Relaxed surfaces of TiWRe (I4mm)

Miller indices refer to the conventional cell with roughly a = 3.1 Å, c = 9.4 Å. A slab's termination, or an adsorbate's site, needn't be the most stable one. Unless it was free, the lattice is the bulk crystal's, which may come from another functional.

A (103) slab (7 Re, 7 Ti and 7 W atoms), relaxed in r2SCAN+rVV10 with the first 9 atoms held:
21
Lattice="3.1035 0 0 -1.5518 6.6533 0 0 0 28.1006" pbc="T T F"
W 1.552 4.507 11.805
Ti 1.552 0.128 11.86
Re 0 2.347 11.861
W 1.552 2.335 14.022
Re 0 0.176 14.079
Ti 0 4.609 14.077
W 1.552 0.164 16.239
Ti 0 2.438 16.294
Re 1.552 4.657 16.296
W 0.001 2.179 7.437
Ti 1.553 4.51 7.382
Re 1.551 0.121 7.525
W 0 0.039 9.606
Ti 1.552 2.32 9.648
Re 0 4.529 9.62
Ti 0 0.243 18.493
Re 1.552 2.482 18.507
W 0 4.629 18.48
Re 1.551 0.309 20.579
W 0 2.388 20.616
Ti 1.551 4.751 20.755

A (110) slab (7 Re, 7 Ti and 7 W atoms), relaxed in r2SCAN+rVV10:
21
Lattice="4.389 0 0 -2.1945 4.7534 0 0 0 27.9071" pbc="T T F"
Ti 0 0.006 7.33
W 0 3.028 7.432
Re 2.195 1.607 7.469
Re 0 1.568 9.56
W 2.195 3.09 9.564
Ti 0 4.732 9.555
Re 2.195 1.567 11.758
W 0 3.075 11.763
Ti 2.195 4.733 11.771
Re 0 1.567 13.954
W 2.195 3.066 13.954
Ti 0 4.732 13.954
Re 2.195 1.567 16.149
W 0 3.075 16.145
Ti 2.195 4.733 16.136
Re 0 1.568 18.347
W 2.195 3.09 18.343
Ti 0 4.732 18.352
Re 2.195 1.607 20.438
W 0 3.028 20.475
Ti 0 0.006 20.577

A (213) slab (10 Re, 10 Ti and 10 W atoms), relaxed in r2SCAN+rVV10 with the first 12 atoms held:
30
Lattice="5.2355 0 0 0.9199 6.8784 0 0 0 26.2147" pbc="T T F"
Re 4.822 0.755 11.217
Ti 3.382 3.049 11.216
W 1.871 5.351 11.184
Ti 2.462 0.371 12.487
W 0.952 2.673 12.455
Re 4.822 4.956 12.488
W 0.952 6.874 13.727
Re 3.903 2.279 13.759
Ti 2.462 4.572 13.758
Ti 1.542 1.894 15.03
W 5.267 4.197 14.998
Re 3.903 6.48 15.031
Ti 5.326 4.09 7.446
Re 1.567 1.803 7.561
W 3.718 6.448 7.564
Ti 4.355 1.526 8.627
W 2.805 3.814 8.62
Re 1.445 6.084 8.668
W 1.893 1.148 9.928
Re 0.503 3.432 9.93
Ti 4.293 5.73 9.929
W 4.355 1.519 16.287
Re 2.971 3.802 16.296
Ti 1.535 6.097 16.305
Re 2.066 1.147 17.578
Ti 0.562 3.419 17.597
W 4.333 5.733 17.577
Re 2.001 5.374 18.607
W 3.271 3.157 18.689
Ti 4.922 0.857 18.795

A (114) slab (10 Re, 10 Ti and 10 W atoms), relaxed in r2SCAN+rVV10 with the first 14 atoms held:
30
Lattice="4.389 0 0 2.1945 6.4698 0 0 0 30.2706" pbc="T T F"
W 2.195 2.774 11.614
Re 2.195 0.181 12.207
Ti 4.389 3.996 12.743
W 4.389 1.285 13.227
Re 2.195 5.162 13.819
Ti 2.195 2.507 14.355
W 4.389 6.266 14.839
Re 4.389 3.673 15.432
Ti 4.389 1.018 15.967
W 2.195 4.777 16.451
Re 2.195 2.184 17.044
Ti 4.389 5.999 17.58
W 4.389 3.289 18.064
Re 4.389 0.695 18.656
Re 4.389 4.767 7.635
Ti 4.389 2.002 7.935
W 2.195 5.724 8.483
Re 2.195 3.184 9.004
Ti 2.195 0.54 9.395
W 4.389 4.283 10.034
Re 4.389 1.681 10.561
Ti 2.195 5.5 11.145
Ti 2.195 4.497 19.177
W 2.195 1.786 19.695
Re 4.389 5.669 20.249
Ti 4.389 2.98 20.896
W 4.389 0.271 21.318
Re 2.195 4.201 21.775
Ti 2.195 1.591 22.402
W 4.389 5.221 22.663

A (321) slab (12 Re, 12 Ti and 12 W atoms), relaxed in r2SCAN+rVV10 with the first 14 atoms held:
36
Lattice="5.2355 0 0 0.6363 10.201 0 0 0 24.7484" pbc="T T F"
Ti 2.462 5.359 10.52
W 5.267 6.624 10.799
Re 2.983 7.954 11.092
Ti 0.622 9.25 11.378
W 2.791 0.314 11.656
Re 0.507 1.645 11.949
Ti 3.382 2.941 12.235
W 0.952 4.206 12.514
Re 3.903 5.536 12.807
Ti 1.542 6.832 13.092
W 4.347 8.097 13.371
Re 2.063 9.428 13.664
Ti 4.301 0.523 13.949
W 1.871 1.788 14.228
W 2.753 1.32 7.584
Re 0.598 2.585 7.819
Ti 3.424 3.896 7.921
W 0.935 5.083 8.291
Re 3.956 6.478 8.615
Ti 1.57 7.766 8.736
W 4.334 8.997 9.098
Re 1.442 0.151 9.382
Ti 4.287 1.451 9.648
W 1.891 2.737 9.974
Re 4.818 4.053 10.246
Re 4.823 3.112 14.498
Ti 2.458 4.405 14.799
W 5.262 5.695 15.094
Re 2.945 7.052 15.39
Ti 0.56 8.335 15.731
W 3.317 9.562 15.896
Re 0.506 0.758 16.144
Ti 3.373 1.994 16.545
W 0.902 3.268 16.731
Re 3.872 4.511 16.895
Ti 1.557 5.839 17.249

A (323) slab (26 Re, 26 Ti and 26 W atoms), relaxed in r2SCAN+rVV10 with the first 36 atoms held:
78
Lattice="8.1202 0 0 -1.5518 13.5753 0 0 0 25.5599" pbc="T T F"
Ti 0.009 1.431 10.713
Re 5.421 1.429 10.714
W 2.762 1.492 10.693
Ti -0.767 8.219 10.713
Re 4.645 8.217 10.714
W 1.986 8.279 10.693
Re 0.084 5.786 11.545
Ti 2.792 5.788 11.544
W 5.545 5.848 11.523
Re -0.692 12.573 11.545
Ti 2.016 12.575 11.544
W 4.769 12.636 11.523
W 0.983 3.417 12.354
Re 3.642 3.354 12.375
Ti 6.35 3.356 12.375
Re 2.866 10.142 12.375
Ti 5.574 10.144 12.375
W 0.207 10.204 12.354
Ti 1.788 0.925 13.205
Re 7.2 0.923 13.206
W 4.541 0.985 13.185
Ti 1.013 7.713 13.205
Re 6.425 7.711 13.206
W 3.765 7.773 13.185
Re 1.863 5.279 14.037
Ti 4.571 5.281 14.036
W 7.324 5.342 14.015
Re 1.087 12.067 14.037
Ti 3.795 12.069 14.036
W 6.548 12.13 14.015
W 2.762 2.911 14.846
W 1.986 9.698 14.846
Re 5.421 2.848 14.867
Ti 0.009 2.85 14.867
Ti -0.767 9.638 14.867
Re 4.645 9.636 14.867
Ti 1.908 11.12 7.437
Re -0.799 11.046 7.567
W 4.764 11.161 7.581
Ti 5.525 8.664 8.201
Ti 6.204 1.923 8.272
Re 2.816 8.726 8.326
W 0.198 8.817 8.269
Re 3.491 1.861 8.367
W 0.933 1.995 8.408
Ti 0.972 6.253 9.025
Ti 0.22 13.057 9
W 2.977 13.144 9.013
Re 5.619 13.074 9.043
Re 6.37 6.295 9.139
W 3.756 6.414 9.071
Ti 4.573 3.872 9.801
W 7.332 3.956 9.824
Re 1.856 3.878 9.885
Re 1.082 10.657 9.883
Ti 3.803 10.656 9.88
W 6.532 10.687 9.89
Re 0.871 0.425 15.674
Ti 3.571 0.431 15.686
W 6.319 0.464 15.674
Re 0.082 7.166 15.706
W 5.539 7.257 15.693
Ti 2.807 7.208 15.787
W 1.043 4.884 16.44
Re 3.668 4.707 16.451
Re 2.876 11.547 16.52
W 0.224 11.627 16.548
Ti 6.383 4.775 16.574
Ti 5.601 11.59 16.564
Re 6.493 9.191 17.119
W 3.932 9.274 17.228
Re 7.207 2.298 17.255
W 4.61 2.42 17.276
Ti 1.12 9.07 17.296
Ti 1.816 2.402 17.36
Re 2.662 0.042 17.945
W 0.113 0.07 18.03
Ti 3.848 13.454 18.113

A (111) slab (10 Re, 10 Ti and 10 W atoms), relaxed in r2SCAN+rVV10 with the first 12 atoms held:
30
Lattice="4.389 0 0 -2.1945 9.7568 0 0 0 25.0573" pbc="T T F"
Ti 0 4.123 10.577
Re 2.195 5.669 10.934
W 0 7.134 11.272
Ti 2.195 8.754 11.647
Re 2.195 0.544 12.004
W 0 2.008 12.342
Ti 2.195 3.629 12.716
Re 0 5.175 13.073
W 2.195 6.64 13.411
Ti 0 8.261 13.785
Re 0 0.05 14.142
W 2.195 1.515 14.48
Ti 0 0.111 7.462
Re 2.195 1.659 7.87
W 0 3.007 8.139
Ti 2.195 4.707 8.432
Re 0 6.194 8.87
W 2.195 7.594 9.165
Ti 0 9.214 9.392
Re 0 1.033 9.853
W 2.195 2.525 10.221
Ti 0 3.12 14.85
Re 2.195 4.662 15.194
W 0 6.168 15.611
Ti 2.195 7.789 15.953
Re 0 9.359 16.201
W 0 0.959 16.541
Ti 2.195 2.621 17.004
Re 0 4.144 17.208
W 2.195 5.458 17.526

A (323) slab (13 Re, 13 Ti and 13 W atoms), relaxed in r2SCAN+rVV10 with the first 15 atoms held:
39
Lattice="6.8319 0 0 0.9222 8.0677 0 0 0 24.7293" pbc="T T F"
Ti 5.411 0.172 10.713
W 5.664 2.914 10.693
Re 6.028 5.548 10.714
Re 1.093 0.74 11.545
Ti 1.399 3.431 11.544
W 1.651 6.173 11.523
W 3.549 1.365 12.354
Re 3.913 3.999 12.375
Ti 4.219 6.69 12.375
Ti 6.116 1.882 13.205
W 6.369 4.624 13.185
Re 6.733 7.259 13.206
Re 1.798 2.45 14.037
Ti 2.104 5.141 14.036
W 2.356 7.883 14.015
Ti 2.798 3.16 7.454
Re 2.587 0.446 7.57
W 3.085 5.998 7.579
Ti 5.689 6.454 8.185
W 4.923 1.168 8.264
Re 5.299 3.76 8.306
Ti 0.692 1.727 8.987
W 0.908 4.47 8.999
Re 1.315 7.089 9.054
Re 3.19 2.276 9.883
Ti 3.509 4.976 9.869
W 3.788 7.696 9.889
Re 4.614 5.729 14.84
Ti 3.981 0.352 14.864
W 4.277 3.08 14.852
Re 6.556 0.899 15.704
W 7.06 6.331 15.688
Ti 6.833 3.602 15.774
Re 2.559 4.193 16.421
W 2.122 1.622 16.466
Ti 2.768 6.922 16.554
Re 5.221 7.467 17.11
W 4.895 4.949 17.196
Ti 4.796 2.099 17.278

A (310) slab (11 Re, 11 Ti and 11 W atoms), relaxed in r2SCAN+rVV10:
33
Lattice="6.8319 0 0 -0.2173 6.8284 0 0 0 24.5542" pbc="T T F"
Ti 6.749 0.08 7.467
W 2.106 2.133 7.552
Re 4.405 4.63 7.559
Ti 1.937 4.753 8.256
W 4.23 0.115 8.361
Re 6.595 2.476 8.373
Re 1.781 0.421 9.328
Ti 4 2.726 9.296
W 6.157 4.951 9.315
Ti 6.093 0.685 10.31
W 1.436 2.895 10.314
Re 3.69 5.23 10.326
W 3.543 0.857 11.306
Re 5.8 3.187 11.302
Ti 1.179 5.445 11.298
Re 1.09 1.126 12.277
Ti 3.293 3.399 12.277
W 5.45 5.626 12.277
W 0.744 3.568 13.249
Ti 5.404 1.351 13.257
Re 3.001 5.898 13.252
W 2.848 1.527 14.24
Re 5.11 3.855 14.228
Ti 0.491 6.111 14.244
Re 0.364 1.793 15.227
W 4.753 6.312 15.239
Ti 2.597 4.085 15.259
W -0.02 4.231 16.193
Re 2.264 6.67 16.181
Ti 4.689 2.088 16.298
W 2.065 2.172 17.003
Re 4.487 4.55 16.995
Ti -0.135 6.748 17.087

A (321) slab (12 Re, 12 Ti and 12 W atoms), relaxed in r2SCAN+rVV10 with the first 14 atoms held:
36
Lattice="5.2355 0 0 0.6363 10.201 0 0 0 24.7415" pbc="T T F"
Re 4.822 4.063 10.513
Ti 2.462 5.359 10.799
W 5.267 6.624 11.078
Re 2.983 7.954 11.371
Ti 0.622 9.25 11.656
W 2.791 0.314 11.935
Re 0.507 1.645 12.228
Ti 3.382 2.941 12.514
W 0.952 4.206 12.792
Re 3.903 5.536 13.085
Ti 1.542 6.832 13.371
W 4.347 8.097 13.649
Re 2.063 9.428 13.943
Ti 4.301 0.523 14.228
Ti 0.031 0.082 7.475
W 2.801 1.31 7.838
Re 0.54 2.565 8.045
Ti 3.415 3.915 8.193
W 0.926 5.085 8.564
Re 3.976 6.449 8.874
Ti 1.584 7.747 9.026
W 4.357 9.008 9.32
Re 1.431 0.146 9.645
Ti 4.289 1.465 9.955
W 1.879 2.743 10.241
W 1.885 1.805 14.495
Re 4.816 3.117 14.759
Ti 2.464 4.426 15.099
W 5.265 5.685 15.382
Re 2.997 7.087 15.6
Ti 0.635 8.34 16.013
W 3.361 9.564 16.159
Re 0.525 0.763 16.411
Ti 3.368 2.006 16.818
W 0.857 3.271 16.967
Re 3.91 4.44 17.151

A (101) slab (5 Re, 5 Ti and 5 W atoms), relaxed in r2SCAN+rVV10 with the first 5 atoms held:
15
Lattice="3.1035 0 0 -1.5518 5.0003 0 0 0 28.5325" pbc="T T F"
Ti 1.552 3.059 12.312
W 0 0.996 13.271
Re 0 4.086 14.279
Ti 1.552 2.096 15.262
W 0 0.033 16.221
W 0 2.859 7.52
Re 1.552 1.087 8.369
Ti 1.552 4.045 9.324
W 0 1.97 10.324
Re 1.552 0.044 11.325
Re 0 3.127 17.221
Ti 1.552 1.118 18.218
W 1.552 4.046 19.199
Re 0 2.055 20.117
Ti 1.553 0.232 21.063

A (107) slab (10 Re, 10 Ti and 10 W atoms), relaxed in r2SCAN+rVV10 with the first 12 atoms held:
30
Lattice="3.1035 0 0 -1.5518 11.8568 0 0 0 26.6927" pbc="T T F"
Re 1.552 5.863 11.103
Ti 0 0.962 11.515
W 0 7.887 11.858
Re 1.552 3.02 12.347
Ti 1.552 9.975 12.759
W 0 5.044 13.102
Re 1.552 0.176 13.591
Ti 1.552 7.132 14.003
W 0 2.201 14.346
Re 0 9.19 14.835
Ti 1.552 4.289 15.248
W 1.552 11.214 15.59
Re 0 2.587 7.546
Ti 0 9.591 7.868
W 1.552 4.452 8.163
Re 1.552 11.524 8.677
Ti 0 6.611 8.964
W 1.552 1.703 9.378
Re 1.552 8.705 9.846
Ti 0 3.807 10.287
W 0 10.724 10.636
Re 0 6.356 16.072
Ti 1.552 1.445 16.467
W 1.552 8.377 16.841
Re 0 3.534 17.311
Ti 0 10.541 17.819
W 1.552 5.554 18.059
Re 0 0.777 18.469
Ti 0 7.575 18.894
W 1.552 2.64 19.164
